Relaxed structures: amorphous Ta39La30Nb16Zr15 oxide

A learned potential made each cell by melting and quenching, and DFT then relaxed it at 0 K.

A cell of the glass, with its volume free (La10Nb5O70Ta13Zr5), relaxed in r2SCAN+rVV10:
103
Lattice="11.2955 0 0 0 11.2955 0 0 0 11.2955" pbc="T T T"
O 10.028 9.184 0.027
O 7.426 7.358 0.094
O 5.853 0.721 0.202
O 0.431 7.168 0.394
O 1.759 4.844 0.603
La 5.066 6.845 0.619
La 10.785 2.239 0.938
O 4.822 4.144 0.91
Ta 0.472 8.893 1.091
O 7.455 10.199 1.092
O 0.504 10.955 1.135
O 3.432 0.051 1.201
Nb 5.277 10.529 1.193
O 8.67 1.138 1.589
O 1.591 2.485 2.074
O 10.906 4.289 2.119
O 2.229 8.648 2.127
Ta 1.558 4.409 2.425
O 5.684 8.811 2.416
O 5.016 2.234 2.65
O 6.115 5.665 2.649
O 3.507 5.892 2.619
O 10.827 8.812 2.742
Ta 4.784 4.202 2.805
O 0.97 6.245 2.844
O 5.548 11.132 3.141
O 8.339 4.093 3.23
La 9.871 11.045 3.171
La 2.784 1.005 3.405
O 10.32 2.053 3.421
Ta 2.386 7.304 3.396
O 3.099 3.734 3.793
Ta 10.125 3.787 3.912
Nb 6.631 9.47 3.976
O 0.849 11.078 3.981
Ta 7.408 5.521 4.131
O 9.196 6.31 4.08
O 8.548 9.144 4.095
Ta 6.082 1.66 4.185
O 6.01 3.765 4.238
O 0.703 4.206 4.399
O 7.498 0.14 4.464
O 6.597 7.376 4.553
Zr 10.192 7.956 4.699
O 3.615 7.944 4.811
O 1.061 7.571 4.858
O 4.692 1.269 5.232
O 10.041 0.496 5.508
O 1.788 1.667 5.482
O 7.375 2.262 5.614
O 5.833 9.52 5.629
O 9.713 3.853 5.756
Ta 0.686 0.105 5.909
Nb 2.148 3.654 5.856
O 7.477 5.16 5.994
O 0.105 9.492 6.035
O 4.916 5.696 6.135
Nb 5.25 7.429 6.085
Ta 8.264 0.516 6.331
Zr 2.145 8.612 6.302
O 2.518 10.562 6.305
O 2.178 5.474 6.394
O 9.933 7.443 6.598
O 3.633 3.226 6.853
Ta 8.019 3.596 7.009
O 8.61 10.087 7.048
O 0.786 3.356 7.128
La 11.17 5.577 7.205
O 6.556 0.305 7.33
O 3.773 7.826 7.402
O 8.835 1.83 7.598
O 6.453 7.628 7.58
La 4.214 0.951 7.712
O 0.209 0.229 7.791
Zr 6.809 9.673 8.106
O 9.276 4.416 8.211
O 1.498 8.464 8.22
O 6.668 3.776 8.273
La 3.786 5.264 8.306
La 10.558 9.181 8.308
O 4.895 9.878 8.525
La 10.852 2.262 8.792
O 1.519 5.242 9.101
La 7.888 6.142 9.12
O 8.342 8.451 9.168
O 4.308 2.718 9.38
O 10.466 6.548 9.395
Zr 3.291 8.861 9.351
O 2.938 11.115 9.515
O 7.494 10.557 9.937
O 5.798 5.428 10.072
O 3.612 7.077 10.083
O 9.592 0.931 10.388
Zr 5.714 3.442 10.443
Ta 0.419 5.565 10.55
O 1.151 1.59 10.581
O 10.677 4.008 10.615
O 7.527 2.647 10.774
O 1.672 9.432 10.812
Ta 8.202 9.008 11.044
Nb 2.045 0.078 11.123
Ta 7.895 0.853 11.213
O 4.732 9.252 11.253

A cell of the glass, with its volume free (La9Nb5O66Ta12Zr5), relaxed in r2SCAN+rVV10:
97
Lattice="10.9459 0 0 0 10.9459 0 0 0 10.9459" pbc="T T T"
Zr 6.776 5.093 0.077
Ta 5.605 2.079 0.164
Ta 9.576 3.061 0.217
O 0.497 3.229 0.571
O 10.508 7.642 0.742
O 3.89 1.981 0.766
O 3.709 9.832 0.795
O 2.827 4.425 0.946
O 2.451 7.107 0.878
O 7.693 6.59 0.961
Ta 3.983 6.002 1.139
Nb 2.465 0.525 1.52
O 9.311 1.695 1.513
Ta 9.506 6.274 1.692
O 6.438 1.727 1.829
O 8.878 4.265 1.787
O 5.484 4.722 1.773
Zr 7.792 0.045 1.908
O 0.977 10.47 2.02
O 0.297 5.508 2.119
O 9.427 9.852 2.074
Ta 1.336 3.954 2.299
O 4.751 7.335 2.299
O 6.373 9.671 2.376
O 2.137 2.07 2.543
Nb 4.485 9.371 2.466
O 4.028 0.258 2.872
La 4.471 2.696 3.349
O 8.941 6.904 3.27
O 2.945 8.894 3.537
Zr 9.023 2.823 3.56
O 0.03 3.23 3.576
O 2.551 4.471 3.614
La 6.585 6.397 3.578
Nb 10.654 9.695 3.642
O 8.235 0.933 3.676
O 0.367 8.138 4.147
O 7.833 4.308 4.257
O 5.056 4.692 4.68
O 5.255 8.649 4.688
O 0.72 10.912 4.728
O 9.302 9.599 4.995
O 5.663 1.286 5.098
Nb 3.539 8.721 5.339
O 10.154 5.193 5.47
O 2.812 6.926 5.534
O 3.291 10.705 5.582
O 9.104 2.421 5.719
O 3.552 2.721 5.663
La 1.308 4.141 5.668
La 7.72 0.212 5.798
O 7.42 6.478 5.756
Nb 8.455 4.889 6.057
O 0.833 1.996 6.448
Ta 4.747 4.18 6.43
Ta 1.335 0.097 6.546
Ta 4.45 1.043 6.532
La 10.391 7.978 6.496
O 6.674 3.99 6.654
O 1.564 9.123 6.791
O 4.849 5.943 7.232
O 0.984 6.127 7.251
O 4.11 8.328 7.263
Ta 2.926 6.59 7.44
O 5.662 10.827 7.416
O 2.985 4.56 7.478
O 10.637 0.03 7.567
Zr 10.057 2.102 7.594
O 9.049 6.297 7.577
O 5.041 2.562 7.69
O 2.812 0.681 7.83
O 8.04 9.428 7.795
O 8.902 3.891 7.888
La 6.627 7.296 7.94
O 7.835 1.326 8.091
O 0.393 3.683 8.247
Zr 6.912 3.203 8.518
Ta 10.426 5.396 8.699
Ta 7.078 10.479 9.039
O 6.977 5.263 9.064
O 2.689 7.373 9.14
O 10.642 7.356 9.061
La 3.529 9.689 9.242
O 5.945 9.043 9.455
O 9.969 1.849 9.741
La 2.294 3.296 9.795
O 5.608 0.721 9.866
O 1.093 5.462 9.945
O 5.234 3.59 10.014
O 1.318 9.248 10.138
O 9.486 4.937 10.355
Ta 1.081 7.384 10.484
O 7.533 3.037 10.616
O 4.997 6.258 10.594
O 1.799 0.904 10.746
O 8.061 10.666 10.677
La 10.571 10.582 10.87

A cell of the glass, with its volume free (La10Nb5O70Ta13Zr5), relaxed in r2SCAN+rVV10:
103
Lattice="11.2254 0 0 0 11.2254 0 0 0 11.2254" pbc="T T T"
O 6.727 0.63 0.025
O 3.334 1.818 0.372
Zr 4.244 6.246 0.441
O 0.591 6.435 0.545
Ta 5.318 1.732 0.552
O 10.009 0.306 0.721
O 9.344 2.732 0.813
La 0.822 8.875 0.947
O 2.655 4.877 1.105
O 6.572 9.25 1.138
La 7.769 4.664 1.39
O 6.029 3.053 1.516
O 2.981 7.558 1.533
O 9.762 8.653 1.619
La 1.704 2.655 2.039
O 5.044 0.449 2.223
Ta 1.387 5.946 2.195
O 5.057 5.718 2.298
Zr 9.251 1.436 2.417
Ta 6.228 10.225 2.614
O 8.026 10.97 2.737
O 0.523 4.505 2.895
O 8.555 6.275 2.903
O 0.379 7.383 3.079
O 8.236 3.056 3.162
O 5.124 8.756 3.201
O 2.118 9.339 3.238
O 2.429 0.97 3.311
O 10.969 1.738 3.325
Ta 9.647 7.747 3.314
O 3.912 3.212 3.41
Ta 3.43 8.087 3.481
O 2.811 6.207 3.698
Ta 4.59 5.001 4.014
O 8.002 8.542 4.108
Ta 4.004 1.368 4.168
O 10.201 9.688 4.283
O 6.008 1.667 4.458
O 6.397 4.362 4.616
O 8.8 1.124 4.699
O 6.525 10.308 4.736
O 4.031 10.765 4.825
Ta 7.429 2.735 4.912
Ta 8.505 10.371 4.869
O 5.134 6.56 4.997
O 9.9 6.989 5.127
Zr 10.798 2.032 5.379
La 7.498 6.564 5.443
O 3.419 8.447 5.435
La 1.146 9.534 5.47
O 3.445 4.627 5.59
O 9.316 3.619 5.675
O 3.422 1.925 5.872
O 1.003 3.3 5.953
Nb 5.088 9.787 6.06
O 0.329 0.357 6.16
La 11.147 5.546 6.375
O 8.57 10.574 6.696
O 6.541 8.427 6.791
O 7.236 2.61 6.89
O 1.309 7.461 6.883
Nb 2.748 3.345 6.97
La 3.577 6.564 6.994
O 5.37 11.193 7.068
O 8.787 5.52 7.24
O 9.827 1.807 7.261
O 10.75 9.249 7.311
Ta 8.848 3.463 7.744
O 4.531 3.933 7.794
O 1.931 4.973 7.78
O 4.38 8.875 7.875
Zr 10.31 11.126 7.877
O 5.687 6.31 8.26
O 1.932 9.831 8.259
O 2.42 2.427 8.602
O 10.427 4.149 8.611
Ta 0.593 8.297 8.62
Ta 6.136 8.183 8.709
La 6.718 0.867 8.797
O 10.787 6.616 8.77
O 7.521 4.533 9.003
Nb 5.492 4.551 9.297
Nb 8.986 5.991 9.264
O 6.767 9.819 9.318
O 0.259 0.745 9.38
O 4.048 0.013 9.511
O 9.053 0.079 9.493
O 8.662 2.429 9.463
O 7.894 7.51 9.465
Ta 3.338 9.457 9.567
O 2.121 7.767 9.745
Zr 2.223 1.064 10.05
O 5.52 2.721 10.042
La 1.199 4.834 10.031
O 3.743 5.23 9.958
O 10.817 9.051 10.052
O 4.728 8.12 10.236
Nb 10.056 1.637 10.562
O 9.31 5.444 10.933
O 2.215 10.31 10.941
O 0.678 2.515 11.011
O 6.033 5.506 11.014
La 8.492 9.657 11.085

A cell of the glass, with its volume free (La10Nb6O68Ta12Zr4), relaxed in r2SCAN+rVV10:
100
Lattice="11.3177 0 0 0 11.3177 0 0 0 11.3177" pbc="T T T"
Ta 6.736 8.84 0.07
Ta 11.109 5.906 0.217
O 3.74 0.516 0.32
Ta 1.696 0.554 0.438
O 6.913 7.045 0.685
O 9.601 4.672 1.113
O 3.418 8.903 1.083
O 6.004 10.262 1.097
O 1.413 4.986 1.21
O 11.136 0.402 1.282
O 1.37 2.267 1.359
O 8.576 9.27 1.462
O 6.475 4.597 1.6
O 4.133 6.317 1.579
Nb 4.061 10.452 1.665
O 4.009 3.332 2.092
O 10.855 6.603 2.13
Nb 5.782 6.451 2.194
O 2.32 11.147 2.226
La 1.981 7.322 2.337
Ta 2.079 3.748 2.509
O 6.334 1.639 2.597
Ta 9.557 8.137 2.637
Ta 5.803 3.329 2.923
Zr 11.235 1.478 2.962
O 9.178 1.188 3.144
O 11.284 3.576 3.091
Zr 9.669 4.929 3.107
O 8.476 6.645 3.1
O 5.743 8.092 3.136
O 0.011 8.783 3.184
La 7.242 10.74 3.213
O 4.705 10.573 3.51
O 8.075 3.649 3.64
O 2.358 5.035 3.827
O 5.636 5.391 3.8
O 1.907 2.208 3.906
O 3.017 8.618 4.008
O 9.063 9.176 4.109
O 0.307 11.2 4.107
Ta 8.6 2.137 4.786
O 5.359 3.208 4.817
Ta 4.721 8.715 4.811
La 2.64 11.313 4.769
O 10.797 5.329 4.87
Nb 10.964 9.638 5.041
O 6.492 9.527 5.249
O 7.518 0.679 5.275
O 10.383 2.05 5.358
La 1.099 3.62 5.641
Ta 5.117 4.964 5.62
O 4.832 7.002 5.744
O 0.022 7.887 5.723
O 4.013 9.8 6.221
O 9.607 10.373 6.174
O 8.104 3.261 6.289
O 0.907 10.299 6.361
O 8.915 6.267 6.506
O 3.577 1.058 6.616
O 3.547 4.495 6.575
Ta 10.854 6.267 6.551
O 6.448 5.159 6.84
Zr 7.579 10.366 6.761
O 1.287 5.57 7.109
La 10.754 0.534 7.537
O 10.293 4.42 7.494
Nb 8.432 4.662 7.484
O 0.89 2.37 7.594
O 8.06 8.547 7.668
Nb 4.286 11.176 7.815
O 5.922 10.127 7.904
O 8.122 0.649 8.039
La 5.795 7.441 8.129
Ta 3.035 5.429 8.251
O 10.811 7.159 8.353
O 3.137 7.285 8.397
O 2.997 10.463 8.83
O 5.285 1.28 8.939
O 4.766 5.261 8.945
O 8.148 3.4 8.996
O 7.952 6.235 8.959
Ta 9.233 7.941 9.061
O 10.367 9.559 9.066
La 1.434 8.726 9.255
Nb 7.14 1.708 9.405
Zr 0.562 2.991 9.428
O 2.318 4.282 9.558
O 10.602 1.468 9.698
O 1.994 1.749 10.241
O 10.929 4.62 10.193
O 5.45 8.451 10.184
O 8.1 9.203 10.197
La 4.089 2.881 10.628
O 6.291 3.026 10.64
O 7.75 0.767 10.803
O 1 10.413 10.816
La 7.845 4.845 10.946
O 9.651 7.05 10.856
La 9.783 10.908 10.966
O 1.071 7.245 11.146

A cell of the glass, with its volume free (La10Nb5O70Ta13Zr5), relaxed in r2SCAN+rVV10:
103
Lattice="11.3398 0 0 0 11.3398 0 0 0 11.3398" pbc="T T T"
La 0.374 0.609 0.096
O 5.533 5.424 0.148
O 1.143 7.071 0.153
O 1.666 9.966 0.533
O 4.339 0.135 0.732
Ta 3.58 1.875 0.667
O 6.412 8.016 0.943
O 8.344 5.964 0.986
O 7.22 2.723 1.069
O 3.53 6.613 1.136
Ta 2.233 8.289 1.139
O 4.174 8.996 1.09
O 7.915 10.135 1.09
Ta 5.825 10.196 1.272
O 1.97 1.735 1.502
Ta 8.356 4.165 1.494
La 0.623 4.74 1.501
Zr 8.353 0.797 1.631
Zr 4.233 4.772 1.819
O 10.268 0.303 1.882
O 9.94 3.296 1.853
O 4.579 2.738 2.07
O 6.382 0.448 2.195
O 10.651 6.277 2.561
La 8.168 7.743 2.612
O 2.515 4.597 2.745
O 1.734 8.035 2.882
O 6.168 9.389 3.092
O 10.124 8.846 3.198
O 8.055 4.362 3.311
O 5.426 5.087 3.38
O 8.409 1.711 3.453
O 0.013 3.755 3.886
La 5.999 2.196 4.005
Nb 9.609 3.15 4.076
Nb 11.083 7.334 4.064
La 10.999 10.745 4.218
O 4.404 7.731 4.415
O 4.886 0.009 4.46
O 1.779 0.487 4.518
O 6.92 7.198 4.65
Ta 5.265 9.463 4.753
La 2.108 3.989 4.971
O 1.123 6.234 4.957
Ta 5.468 5.948 5.1
O 9.608 6.944 5.068
O 0.735 8.774 5.129
O 10.304 1.617 5.216
O 3.845 2.227 5.207
Zr 2.506 7.715 5.328
O 3.633 5.69 5.543
O 3.437 9.725 5.531
Nb 3.229 0.462 5.556
O 8.946 3.849 5.63
O 9.014 10.189 5.659
O 7.151 1.304 5.935
O 6.214 4.35 5.902
O 6.525 9.727 6.1
La 8.183 7.761 6.613
O 1.18 2.49 6.654
O 0.259 11.163 6.831
Ta 7.875 11.154 6.752
O 5.645 6.957 6.91
Ta 10.816 1.64 7.05
Zr 7.684 3.829 7.203
O 2.7 7.512 7.375
O 3.067 0.598 7.511
O 8.22 5.662 7.708
O 9.407 0.444 7.753
O 9.831 3.172 7.91
O 10.457 8.375 7.963
O 4.679 9.387 8.093
Ta 4.477 7.592 8.255
Nb 10.97 10.086 8.341
O 7.362 2.071 8.424
Zr 2.241 2.238 8.433
O 3.902 3.334 8.361
O 7.681 10.035 8.415
O 1.2 4.241 8.788
O 0.263 1.635 8.961
O 1.244 9.726 9.1
O 6.444 4.301 9.226
La 1.141 6.945 9.195
O 3.772 5.862 9.279
Ta 10.851 3.795 9.495
O 5.933 7.343 9.616
Ta 4.6 4.265 9.809
O 10.521 5.618 9.803
La 3.61 10.502 9.781
La 8.035 6.135 10.007
O 10.05 10.556 10.002
Ta 7.219 2.467 10.221
O 3.489 8.151 10.157
O 2.659 1.332 10.257
Nb 8.107 10.048 10.281
O 8.603 8.349 10.454
O 5.327 2.38 10.574
O 8.688 3.747 10.554
O 6.104 10.187 10.658
O 8.124 0.871 10.822
O 0.073 3.124 11.128
O 3.354 3.842 11.323
Ta 4.967 7.344 11.332

A cell of the glass, with its volume free (La9Nb5O66Ta12Zr5), relaxed in r2SCAN+rVV10:
97
Lattice="11.26 0 0 0 11.26 0 0 0 11.26" pbc="T T T"
O 10.958 2.488 0.049
O 3.441 10.301 0.109
O 4.142 1.765 0.261
La 4.971 5.936 0.287
O 0.759 10.151 0.365
Nb 11.212 4.502 0.567
O 7.38 7.238 0.584
O 9.824 0.484 0.825
Ta 5.113 0.104 0.882
O 0.822 6.243 0.86
O 6.119 9.556 0.981
O 9.588 4.56 1.334
Nb 3.165 3.041 1.409
La 7.225 3.102 1.358
Ta 10.229 9.898 1.521
O 6.578 0.962 1.573
O 2.031 1.334 1.789
Ta 0.057 1.626 1.801
O 2.585 8.338 1.765
O 1.077 3.576 1.896
O 3.149 5.475 2.035
Zr 2.292 10.395 1.999
Nb 6.954 8.26 2.057
O 4.725 3.414 2.23
O 5.322 7.186 2.315
O 8.587 9.44 2.271
Nb 1.961 6.751 2.439
O 4.147 11.062 2.447
O 0.184 11.09 2.588
O 11.17 8.594 2.659
O 10.313 2.344 3.12
O 7.443 4.585 3.285
O 9.203 6.729 3.462
O 0.569 6.214 3.766
La 9.844 4.48 4.036
O 6.859 8.112 4.008
O 2.247 10.227 4.124
O 2.946 7.205 4.265
Ta 10.453 7.747 4.272
Zr 5.05 7.115 4.375
O 8.238 2.663 4.768
O 5.081 5.111 4.777
Ta 6.723 3.926 4.898
O 4.598 9.025 5.126
O 2.364 4.519 5.171
O 8.07 11.231 5.244
O 5.344 2.654 5.276
O 0.917 8.257 5.503
Nb 2.743 9.128 5.498
O 9.399 8.538 5.687
Zr 1.531 6.268 5.817
O 10.538 6.321 5.811
O 10.719 0.6 5.896
Ta 9.037 1.338 5.923
Ta 3.921 3.803 5.945
La 6.966 9.378 5.992
O 10.364 3.357 6.361
O 7.417 4.68 6.398
O 5.744 7.12 6.413
O 3.146 2.357 6.798
O 3 7.244 6.96
La 1.375 0.865 7.083
O 2.728 10.132 7.062
Ta 9.672 7.372 7.357
O 4.388 4.764 7.501
O 0.965 5.504 7.633
O 6.082 10.887 7.565
O 8.32 1.431 7.687
O 8.087 8.185 7.888
Ta 10.936 4.026 8.028
Ta 4.778 6.845 8.017
O 9.448 5.687 8.14
O 1.035 2.828 8.429
O 5.795 2.397 8.574
O 10.854 8.211 8.581
Ta 6.754 0.771 8.824
La 7.394 4.243 8.841
O 4.903 8.634 8.769
O 2.825 0.692 9.031
O 11.018 0.067 9.09
O 9.599 3.171 9.092
O 6.261 6.397 9.148
La 3.565 2.833 9.225
Zr 3.614 10.214 9.355
O 1.841 9.073 9.504
O 3.649 6.294 9.62
La 1.503 6.654 9.61
O 8.242 10.916 9.62
Ta 0.093 9.697 9.89
O 0.011 4.892 9.996
La 7.159 8.812 9.963
Zr 9.526 1.368 10.079
O 5.545 11.076 10.11
O 7.713 2.048 10.389
O 6.27 4.293 10.976
O 9.884 9.034 11.025
O 2.911 4.07 11.139
